Relaxed surfaces of Pt2Cd (I41/amd)

Miller indices refer to the conventional cell with roughly a = 4.1 Å, c = 24.4 Å. A slab's termination, or an adsorbate's site, needn't be the most stable one. Unless it was free, the lattice is the bulk crystal's, which may come from another functional.

A (001) slab with H added as an adsorbate (Cd8HPt16), relaxed in RPBE with the first 16 atoms held:
25
Lattice="4.0951 4.0951 0 -4.0951 4.0951 0 0 0 24.5982" pbc="T T F"
Cd -2.048 5.119 5.712
Cd 2.048 5.119 5.712
Pt 0 3.071 6.145
Pt 0 7.167 6.145
Pt 0 1.024 7.95
Pt -2.048 3.071 7.987
Pt 2.048 3.071 7.987
Pt 0 5.119 7.95
Pt 0 3.071 10.009
Cd -2.048 5.119 9.969
Cd 2.048 5.119 9.969
Pt 0 7.167 10.009
Cd 0 1.024 12.13
Pt -2.048 3.071 12.09
Pt 2.048 3.071 12.09
Cd 0 5.119 12.13
Pt 0.02 3.062 14.106
Pt 2.047 5.058 14.125
Pt -0.021 7.157 14.107
Pt -2.048 5.127 14.172
Pt -2.048 3.033 15.891
Pt 2.046 3.102 16.094
Cd 0.004 1.026 16.358
Cd -0.005 5.121 16.358
H 2.052 2.468 17.552

A (001) slab with H added as an adsorbate (Cd8HPt16), relaxed in RPBE with the first 16 atoms held:
25
Lattice="4.0951 4.0951 0 -4.0951 4.0951 0 0 0 24.5982" pbc="T T F"
Cd -2.048 5.119 5.712
Cd 2.048 5.119 5.712
Pt 0 3.071 6.145
Pt 0 7.167 6.145
Pt 0 1.024 7.95
Pt -2.048 3.071 7.987
Pt 2.048 3.071 7.987
Pt 0 5.119 7.95
Pt 0 3.071 10.009
Cd -2.048 5.119 9.969
Cd 2.048 5.119 9.969
Pt 0 7.167 10.009
Cd 0 1.024 12.13
Pt -2.048 3.071 12.09
Pt 2.048 3.071 12.09
Cd 0 5.119 12.13
Pt 0.001 3.069 13.992
Pt -2.046 5.119 14.172
Pt 2.047 5.12 14.172
Pt 0.001 7.167 14.185
Pt -1.754 3.073 16.05
Pt 1.759 3.072 16.048
Cd 0.001 0.751 16.374
Cd 0 5.393 16.374
H -0.009 3.071 16.634
